Relaxed structures from a DFT study of interstitial Cl at the prismatic ⟨a⟩ edge dislocation in Ru (P63/mmc)

They can include metastable forms and reference structures, such as a clean host or a free molecule. Learned potentials proposed many of the starting structures, and made any amorphous part.

The defect in the dipole's cell (ClRu648), relaxed in PBEsol with the first 428 atoms held:
649
Lattice="36.5623 0 0 1.2785 27.9945 0 0 0 8.4954" pbc="T T T"
Ru 33.139 1.44 0.001
Ru 16.396 1.511 0.001
Ru 13.59 1.647 0.001
Ru 35.95 1.571 0.001
Ru 2.203 1.706 0.001
Ru 5.069 1.844 0.001
Ru 10.767 1.772 0.001
Ru 7.897 1.909 0.001
Ru 17.89 3.741 0.001
Ru 31.65 3.666 0.001
Ru 34.426 3.784 0.001
Ru 0.657 3.914 0.001
Ru 15.121 3.865 0.001
Ru 12.313 3.998 0.001
Ru 3.474 4.056 0.001
Ru 9.509 4.143 0.001
Ru 6.395 4.243 0.001
Ru 22.066 5.915 0.001
Ru 24.777 5.869 0.001
Ru 27.488 5.876 0.001
Ru 30.207 5.932 0.001
Ru 19.352 6 0.001
Ru 32.933 6.026 0.001
Ru 16.627 6.112 0.001
Ru 35.669 6.143 0.001
Ru 13.882 6.231 0.001
Ru 1.887 6.271 0.001
Ru 4.671 6.44 0
Ru 8.126 6.424 0.002
Ru 11.076 6.373 0.001
Ru 23.445 8.224 0.001
Ru 26.122 8.202 0.002
Ru 28.802 8.229 0.001
Ru 20.774 8.295 0.001
Ru 31.477 8.304 0.001
Ru 18.115 8.397 0.001
Ru 34.137 8.417 0.001
Ru 15.479 8.521 0.001
Ru 36.764 8.554 0.001
Ru 2.775 8.739 0.001
Ru 12.884 8.674 0.001
Ru 5.314 8.927 0
Ru 10.343 8.872 0.001
Ru 7.816 8.973 0
Ru 24.787 10.545 0.002
Ru 27.44 10.544 0.001
Ru 22.142 10.601 0.001
Ru 30.089 10.6 0.002
Ru 19.509 10.702 0.001
Ru 32.725 10.705 0.001
Ru 16.89 10.828 0.001
Ru 35.343 10.842 0.001
Ru 1.378 11.002 0.001
Ru 14.286 10.968 0.001
Ru 11.699 11.111 0
Ru 3.963 11.15 0
Ru 9.12 11.232 0
Ru 6.54 11.268 0
Ru 20.863 13.015 0.002
Ru 31.356 13.002 0.001
Ru 18.256 13.143 0.001
Ru 33.964 13.14 0.001
Ru 15.657 13.281 0.001
Ru 36.562 13.297 0.001
Ru 2.6 13.446 0.001
Ru 13.059 13.422 0.001
Ru 10.453 13.534 0
Ru 5.211 13.555 0
Ru 7.834 13.588 0
Ru 17.01 15.596 0.001
Ru 35.2 15.591 0.001
Ru 1.245 15.732 0.001
Ru 14.404 15.726 0.001
Ru 3.868 15.844 0.001
Ru 11.784 15.834 0.001
Ru 6.508 15.903 0
Ru 9.151 15.898 0
Ru 15.769 18.034 0.001
Ru 36.43 18.025 0.001
Ru 2.503 18.141 0.001
Ru 13.133 18.141 0.001
Ru 5.159 18.216 0.001
Ru 7.822 18.243 0
Ru 10.483 18.217 0.001
Ru 1.092 20.422 0.001
Ru 14.523 20.439 0.001
Ru 3.776 20.514 0.001
Ru 11.845 20.524 0.001
Ru 6.469 20.566 0.001
Ru 9.158 20.57 0.001
Ru 2.343 22.786 0.001
Ru 13.249 22.813 0.001
Ru 5.077 22.868 0.001
Ru 7.804 22.904 0.001
Ru 10.526 22.884 0.001
Ru 37.432 25.022 0.001
Ru 3.651 25.136 0.001
Ru 14.694 25.067 0.001
Ru 6.417 25.216 0.001
Ru 9.171 25.229 0.001
Ru 11.925 25.176 0.001
Ru 35.924 27.229 0.001
Ru 16.175 27.292 0.001
Ru 2.173 27.36 0.001
Ru 13.38 27.418 0.001
Ru 4.981 27.483 0.001
Ru 10.567 27.534 0.001
Ru 7.786 27.562 0.001
Ru 14.957 0.839 2.125
Ru 34.579 0.771 2.125
Ru 0.827 0.902 2.125
Ru 3.659 1.037 2.125
Ru 12.157 0.965 2.125
Ru 6.496 1.134 2.125
Ru 9.307 1.102 2.125
Ru 16.472 3.05 2.125
Ru 33.07 2.978 2.125
Ru 35.86 3.106 2.125
Ru 2.108 3.243 2.125
Ru 13.678 3.187 2.125
Ru 10.872 3.315 2.124
Ru 4.968 3.399 2.125
Ru 7.934 3.515 2.124
Ru 23.413 5.112 2.125
Ru 26.134 5.093 2.125
Ru 28.861 5.13 2.125
Ru 20.689 5.183 2.125
Ru 31.595 5.213 2.125
Ru 17.957 5.288 2.125
Ru 34.339 5.323 2.125
Ru 0.541 5.446 2.125
Ru 15.217 5.404 2.125
Ru 12.43 5.527 2.125
Ru 3.346 5.568 2.125
Ru 6.318 5.638 2.125
Ru 9.603 5.611 2.124
Ru 24.779 7.427 2.125
Ru 27.469 7.432 2.125
Ru 22.092 7.472 2.125
Ru 30.161 7.484 2.125
Ru 19.414 7.556 2.125
Ru 32.845 7.577 2.125
Ru 16.748 7.666 2.125
Ru 35.508 7.695 2.125
Ru 1.57 7.84 2.125
Ru 14.112 7.795 2.125
Ru 4.108 8.04 2.125
Ru 6.596 8.019 2.122
Ru 11.534 7.96 2.124
Ru 9.025 8.075 2.125
Ru 23.453 9.779 2.125
Ru 26.115 9.755 2.125
Ru 28.778 9.782 2.125
Ru 20.803 9.855 2.125
Ru 31.433 9.858 2.125
Ru 18.169 9.961 2.125
Ru 34.069 9.974 2.125
Ru 15.552 10.085 2.125
Ru 36.681 10.11 2.125
Ru 12.957 10.219 2.124
Ru 2.706 10.267 2.124
Ru 5.28 10.43 2.124
Ru 10.38 10.374 2.124
Ru 7.823 10.495 2.124
Ru 22.152 12.162 2.125
Ru 30.068 12.155 2.125
Ru 19.533 12.269 2.125
Ru 32.691 12.267 2.125
Ru 16.926 12.399 2.125
Ru 35.298 12.409 2.125
Ru 14.328 12.541 2.125
Ru 1.331 12.571 2.125
Ru 3.927 12.704 2.124
Ru 11.735 12.678 2.124
Ru 6.529 12.803 2.124
Ru 9.135 12.777 2.124
Ru 18.28 14.714 2.125
Ru 33.936 14.703 2.125
Ru 15.679 14.852 2.125
Ru 36.534 14.86 2.125
Ru 2.579 14.997 2.124
Ru 13.073 14.981 2.124
Ru 5.198 15.096 2.124
Ru 7.83 15.126 2.124
Ru 10.457 15.081 2.124
Ru 1.212 17.295 2.125
Ru 14.427 17.294 2.125
Ru 3.847 17.399 2.124
Ru 11.796 17.395 2.124
Ru 6.497 17.454 2.124
Ru 9.149 17.451 2.124
Ru 36.362 19.583 2.125
Ru 2.46 19.695 2.125
Ru 13.163 19.7 2.124
Ru 5.136 19.769 2.124
Ru 7.815 19.795 2.124
Ru 10.493 19.772 2.124
Ru 1.005 21.973 2.125
Ru 14.585 21.995 2.125
Ru 3.73 22.066 2.125
Ru 6.45 22.121 2.124
Ru 9.16 22.127 2.124
Ru 11.872 22.081 2.124
Ru 2.289 24.333 2.125
Ru 5.052 24.422 2.124
Ru 10.537 24.442 2.125
Ru 13.284 24.367 2.125
Ru 7.796 24.463 2.124
Ru 14.748 26.611 2.125
Ru 37.363 26.559 2.125
Ru 3.606 26.682 2.125
Ru 11.949 26.733 2.125
Ru 6.4 26.777 2.125
Ru 9.174 26.795 2.124
Ru 33.139 1.44 4.249
Ru 16.396 1.511 4.249
Ru 13.59 1.647 4.249
Ru 35.95 1.571 4.249
Ru 2.203 1.706 4.249
Ru 5.069 1.844 4.248
Ru 10.767 1.772 4.249
Ru 7.897 1.909 4.248
Ru 17.89 3.741 4.249
Ru 31.65 3.666 4.249
Ru 34.426 3.784 4.249
Ru 0.657 3.914 4.249
Ru 15.121 3.864 4.249
Ru 12.313 3.998 4.249
Ru 3.474 4.056 4.248
Ru 9.509 4.143 4.249
Ru 6.395 4.243 4.249
Ru 22.066 5.915 4.249
Ru 24.777 5.869 4.249
Ru 27.488 5.876 4.249
Ru 30.207 5.932 4.249
Ru 19.352 6 4.249
Ru 32.933 6.026 4.249
Ru 16.627 6.112 4.249
Ru 35.669 6.143 4.249
Ru 13.882 6.231 4.248
Ru 1.887 6.271 4.248
Ru 4.671 6.439 4.248
Ru 8.126 6.424 4.25
Ru 11.076 6.373 4.249
Ru 23.445 8.224 4.249
Ru 26.122 8.202 4.249
Ru 28.802 8.229 4.249
Ru 20.774 8.295 4.249
Ru 31.477 8.304 4.249
Ru 18.115 8.397 4.249
Ru 34.137 8.417 4.249
Ru 15.479 8.521 4.249
Ru 36.764 8.554 4.249
Ru 2.775 8.739 4.248
Ru 12.884 8.674 4.248
Ru 5.314 8.927 4.248
Ru 10.343 8.872 4.249
Ru 7.816 8.973 4.247
Ru 24.787 10.545 4.249
Ru 27.44 10.544 4.249
Ru 22.142 10.601 4.249
Ru 30.089 10.6 4.249
Ru 19.509 10.702 4.249
Ru 32.725 10.705 4.249
Ru 16.89 10.828 4.249
Ru 35.343 10.842 4.249
Ru 1.378 11.002 4.248
Ru 14.286 10.968 4.249
Ru 11.699 11.111 4.248
Ru 3.963 11.15 4.248
Ru 9.12 11.232 4.248
Ru 6.54 11.268 4.248
Ru 20.863 13.015 4.249
Ru 31.356 13.002 4.249
Ru 18.256 13.143 4.249
Ru 33.964 13.14 4.249
Ru 15.657 13.281 4.249
Ru 36.562 13.297 4.249
Ru 2.6 13.446 4.248
Ru 13.059 13.422 4.248
Ru 10.453 13.534 4.248
Ru 5.211 13.555 4.248
Ru 7.834 13.588 4.248
Ru 17.01 15.596 4.249
Ru 35.2 15.591 4.249
Ru 1.245 15.732 4.248
Ru 14.404 15.726 4.248
Ru 3.868 15.844 4.248
Ru 11.784 15.834 4.248
Ru 6.508 15.903 4.248
Ru 9.151 15.898 4.248
Ru 15.769 18.034 4.249
Ru 36.43 18.025 4.249
Ru 2.503 18.141 4.248
Ru 13.133 18.141 4.248
Ru 5.159 18.216 4.248
Ru 7.822 18.243 4.248
Ru 10.483 18.217 4.248
Ru 1.092 20.422 4.249
Ru 14.523 20.439 4.248
Ru 3.776 20.514 4.248
Ru 11.845 20.524 4.248
Ru 6.469 20.566 4.248
Ru 9.158 20.57 4.248
Ru 2.343 22.786 4.249
Ru 13.249 22.813 4.248
Ru 5.077 22.868 4.248
Ru 7.804 22.904 4.248
Ru 10.526 22.884 4.248
Ru 37.432 25.022 4.249
Ru 3.651 25.136 4.249
Ru 14.694 25.067 4.249
Ru 6.417 25.216 4.248
Ru 9.171 25.229 4.248
Ru 11.925 25.176 4.248
Ru 35.924 27.229 4.249
Ru 16.175 27.292 4.249
Ru 2.173 27.36 4.249
Ru 13.38 27.418 4.249
Ru 4.981 27.483 4.249
Ru 10.567 27.534 4.248
Ru 7.786 27.562 4.248
Ru 14.957 0.839 6.372
Ru 34.579 0.771 6.373
Ru 0.827 0.902 6.372
Ru 3.659 1.037 6.372
Ru 12.157 0.965 6.373
Ru 6.496 1.134 6.372
Ru 9.307 1.102 6.372
Ru 16.472 3.05 6.373
Ru 33.07 2.978 6.373
Ru 35.86 3.106 6.372
Ru 2.108 3.243 6.372
Ru 13.678 3.187 6.373
Ru 10.872 3.315 6.372
Ru 4.968 3.399 6.372
Ru 7.934 3.515 6.372
Ru 23.413 5.112 6.373
Ru 26.134 5.093 6.373
Ru 28.861 5.13 6.373
Ru 20.689 5.183 6.373
Ru 31.595 5.213 6.373
Ru 17.957 5.288 6.373
Ru 34.339 5.323 6.372
Ru 0.541 5.446 6.372
Ru 15.217 5.404 6.373
Ru 12.43 5.527 6.373
Ru 3.346 5.568 6.373
Ru 6.318 5.638 6.373
Ru 9.602 5.611 6.372
Ru 24.779 7.427 6.373
Ru 27.469 7.432 6.373
Ru 22.092 7.472 6.373
Ru 30.161 7.484 6.373
Ru 19.414 7.556 6.373
Ru 32.845 7.577 6.372
Ru 16.748 7.666 6.373
Ru 35.508 7.695 6.373
Ru 1.57 7.84 6.373
Ru 14.112 7.795 6.372
Ru 4.108 8.04 6.372
Ru 6.596 8.019 6.37
Ru 11.534 7.96 6.372
Ru 9.025 8.075 6.372
Ru 23.453 9.779 6.373
Ru 26.115 9.755 6.373
Ru 28.778 9.782 6.373
Ru 20.803 9.855 6.373
Ru 31.433 9.858 6.373
Ru 18.169 9.961 6.373
Ru 34.069 9.974 6.373
Ru 15.552 10.085 6.372
Ru 36.681 10.11 6.372
Ru 12.957 10.219 6.372
Ru 2.706 10.267 6.372
Ru 5.28 10.43 6.371
Ru 10.38 10.374 6.372
Ru 7.823 10.495 6.371
Ru 22.152 12.162 6.373
Ru 30.068 12.155 6.373
Ru 19.533 12.269 6.373
Ru 32.691 12.267 6.373
Ru 16.926 12.399 6.372
Ru 35.298 12.409 6.372
Ru 14.328 12.541 6.372
Ru 1.331 12.571 6.372
Ru 3.927 12.704 6.372
Ru 11.735 12.678 6.372
Ru 6.529 12.803 6.371
Ru 9.135 12.777 6.371
Ru 18.28 14.714 6.372
Ru 33.936 14.703 6.373
Ru 15.679 14.852 6.372
Ru 36.534 14.86 6.372
Ru 2.579 14.997 6.372
Ru 13.073 14.981 6.372
Ru 5.198 15.096 6.371
Ru 7.83 15.126 6.372
Ru 10.457 15.081 6.371
Ru 1.212 17.295 6.372
Ru 14.427 17.294 6.372
Ru 3.847 17.399 6.372
Ru 11.796 17.395 6.372
Ru 6.497 17.454 6.372
Ru 9.149 17.451 6.372
Ru 36.362 19.583 6.372
Ru 2.46 19.695 6.372
Ru 13.163 19.7 6.372
Ru 5.136 19.769 6.372
Ru 7.815 19.795 6.372
Ru 10.493 19.772 6.372
Ru 1.005 21.973 6.372
Ru 14.585 21.995 6.372
Ru 3.73 22.066 6.372
Ru 6.45 22.121 6.372
Ru 9.16 22.127 6.372
Ru 11.872 22.081 6.372
Ru 2.289 24.333 6.372
Ru 5.052 24.422 6.372
Ru 10.537 24.442 6.372
Ru 13.284 24.367 6.372
Ru 7.796 24.463 6.372
Ru 14.748 26.611 6.372
Ru 37.363 26.559 6.372
Ru 3.606 26.682 6.372
Ru 11.949 26.733 6.372
Ru 6.4 26.777 6.372
Ru 9.174 26.795 6.372
Ru 24.77 1.178 0.001
Ru 30.35 1.331 0
Ru 19.189 1.386 0
Ru 23.404 3.542 0.001
Ru 26.14 3.525 0.001
Ru 20.661 3.623 0.001
Ru 28.883 3.574 0.001
Ru 23.479 12.915 0.002
Ru 26.107 12.873 0.003
Ru 28.737 12.909 0.002
Ru 24.795 15.217 0.002
Ru 27.406 15.211 0.002
Ru 22.195 15.313 0.003
Ru 30.009 15.297 0.004
Ru 19.606 15.448 0.002
Ru 32.602 15.434 0.002
Ru 26.094 17.495 0.003
Ru 23.539 17.616 0.002
Ru 28.651 17.593 0.002
Ru 31.237 17.726 0.003
Ru 20.954 17.751 0.003
Ru 18.371 17.901 0.003
Ru 33.82 17.883 0.002
Ru 24.866 19.903 0.043
Ru 27.319 19.876 0.038
Ru 19.784 20.19 0
Ru 17.168 20.325 0.002
Ru 35.003 20.302 0.001
Ru 30.771 22.431 0
Ru 21.373 22.462 0.001
Ru 18.658 22.589 0
Ru 33.486 22.554 0
Ru 15.96 22.71 0.001
Ru 36.188 22.678 0.001
Ru 29.132 24.642 0.007
Ru 22.984 24.675 0.006
Ru 34.68 24.905 0.002
Ru 17.442 24.951 0.001
Ru 24.662 26.832 0
Ru 33.14 27.111 0.001
Ru 18.965 27.165 0.001
Ru 28.163 22.123 0.09
Ru 24 22.171 0.091
Ru 23.383 0.424 2.126
Ru 26.154 0.406 2.125
Ru 28.982 0.532 2.12
Ru 20.555 0.574 2.121
Ru 17.763 0.707 2.123
Ru 31.776 0.65 2.123
Ru 22.021 2.805 2.126
Ru 24.77 2.75 2.125
Ru 27.518 2.773 2.125
Ru 19.248 2.927 2.124
Ru 30.291 2.871 2.124
Ru 24.787 12.099 2.126
Ru 27.429 12.098 2.126
Ru 26.101 14.416 2.128
Ru 23.48 14.46 2.127
Ru 28.725 14.452 2.127
Ru 20.873 14.567 2.127
Ru 31.335 14.555 2.127
Ru 27.387 16.749 2.131
Ru 24.801 16.76 2.131
Ru 22.222 16.877 2.123
Ru 29.969 16.858 2.123
Ru 19.632 17.01 2.128
Ru 32.562 16.992 2.128
Ru 17.037 17.161 2.125
Ru 35.159 17.153 2.125
Ru 26.092 19.047 2.125
Ru 23.552 19.116 2.122
Ru 28.627 19.087 2.123
Ru 21.016 19.314 2.127
Ru 31.161 19.286 2.126
Ru 33.742 19.442 2.127
Ru 18.432 19.465 2.127
Ru 15.811 19.593 2.125
Ru 22.591 21.55 2.142
Ru 29.557 21.516 2.146
Ru 32.176 21.726 2.124
Ru 19.968 21.757 2.123
Ru 34.886 21.85 2.126
Ru 17.264 21.877 2.126
Ru 24.345 23.823 2.115
Ru 27.759 23.799 2.103
Ru 21.566 23.995 2.124
Ru 30.55 23.962 2.124
Ru 18.781 24.135 2.124
Ru 33.341 24.096 2.124
Ru 36.096 24.216 2.125
Ru 16.033 24.256 2.125
Ru 26.049 25.982 2.145
Ru 23.152 26.199 2.123
Ru 28.944 26.167 2.119
Ru 31.777 26.312 2.124
Ru 20.325 26.355 2.123
Ru 34.575 26.438 2.124
Ru 17.531 26.49 2.124
Ru 26.038 21.648 2.571
Ru 28.048 22.321 4.147
Ru 21.999 1.237 4.248
Ru 24.77 1.174 4.247
Ru 27.541 1.206 4.248
Ru 30.35 1.332 4.248
Ru 19.189 1.386 4.248
Ru 23.404 3.542 4.249
Ru 26.139 3.525 4.249
Ru 20.659 3.623 4.248
Ru 28.885 3.574 4.248
Ru 26.107 12.874 4.25
Ru 19.605 15.445 4.25
Ru 32.602 15.431 4.25
Ru 18.372 17.9 4.249
Ru 33.819 17.882 4.249
Ru 24.865 19.879 4.22
Ru 27.315 19.882 4.223
Ru 17.167 20.324 4.249
Ru 35.003 20.301 4.249
Ru 24.07 22.333 4.158
Ru 18.664 22.589 4.249
Ru 33.477 22.556 4.249
Ru 15.96 22.711 4.249
Ru 36.188 22.678 4.249
Ru 22.98 24.682 4.237
Ru 29.125 24.653 4.234
Ru 20.221 24.818 4.247
Ru 31.896 24.779 4.247
Ru 34.68 24.905 4.248
Ru 17.441 24.952 4.248
Ru 24.645 26.826 4.244
Ru 27.455 26.808 4.245
Ru 21.765 27.032 4.248
Ru 30.333 26.992 4.246
Ru 33.139 27.111 4.248
Ru 18.966 27.164 4.248
Ru 23.479 12.914 4.25
Ru 28.738 12.909 4.25
Ru 24.795 15.216 4.253
Ru 27.406 15.209 4.252
Ru 22.194 15.313 4.25
Ru 30.01 15.298 4.251
Ru 26.094 17.513 4.255
Ru 23.533 17.606 4.255
Ru 28.653 17.587 4.255
Ru 31.231 17.734 4.251
Ru 20.958 17.756 4.252
Ru 22.36 20.015 4.259
Ru 29.818 19.98 4.259
Ru 19.788 20.197 4.251
Ru 32.383 20.168 4.251
Ru 30.767 22.427 4.25
Ru 21.37 22.456 4.252
Ru 26.055 24.329 4.279
Ru 26.06 21.759 5.526
Ru 24.257 23.788 6.337
Ru 27.857 23.757 6.343
Ru 26.048 26.024 6.343
Ru 23.38 0.42 6.37
Ru 26.157 0.402 6.37
Ru 28.98 0.53 6.373
Ru 20.556 0.573 6.373
Ru 17.762 0.707 6.372
Ru 31.776 0.65 6.372
Ru 24.77 2.749 6.372
Ru 22.021 2.806 6.371
Ru 27.519 2.774 6.371
Ru 19.249 2.927 6.372
Ru 30.291 2.87 6.372
Ru 24.787 12.101 6.374
Ru 27.429 12.1 6.374
Ru 26.101 14.416 6.374
Ru 23.482 14.464 6.374
Ru 28.722 14.456 6.374
Ru 20.874 14.568 6.374
Ru 31.334 14.557 6.373
Ru 24.804 16.771 6.375
Ru 27.384 16.76 6.375
Ru 22.224 16.881 6.38
Ru 29.967 16.861 6.38
Ru 19.633 17.012 6.373
Ru 32.56 16.994 6.372
Ru 17.037 17.16 6.373
Ru 35.159 17.153 6.373
Ru 23.573 19.132 6.385
Ru 26.089 19.117 6.372
Ru 28.606 19.103 6.383
Ru 21.018 19.307 6.374
Ru 31.16 19.278 6.374
Ru 33.741 19.442 6.372
Ru 18.433 19.465 6.372
Ru 15.811 19.593 6.373
Ru 29.51 21.534 6.354
Ru 22.634 21.565 6.359
Ru 32.166 21.727 6.373
Ru 19.979 21.757 6.374
Ru 17.268 21.878 6.372
Ru 34.881 21.85 6.371
Ru 21.566 24 6.374
Ru 30.55 23.966 6.372
Ru 18.777 24.135 6.372
Ru 33.345 24.095 6.373
Ru 36.095 24.217 6.372
Ru 16.034 24.256 6.372
Ru 23.161 26.184 6.369
Ru 28.936 26.153 6.37
Ru 31.783 26.311 6.372
Ru 20.32 26.354 6.372
Ru 34.574 26.438 6.372
Ru 17.532 26.49 6.372
Cl 26.088 22.409 7.672
Ru 21.993 1.247 8.494
Ru 27.545 1.214 8.495
Ru 22.351 20.04 8.487
Ru 29.828 20.009 8.484
Ru 32.388 20.161 8.494
Ru 26.03 24.552 8.488
Ru 20.219 24.818 8.494
Ru 31.896 24.779 8.493
Ru 27.433 26.81 8.494
Ru 21.774 27.022 8.494
Ru 30.324 26.983 8.492
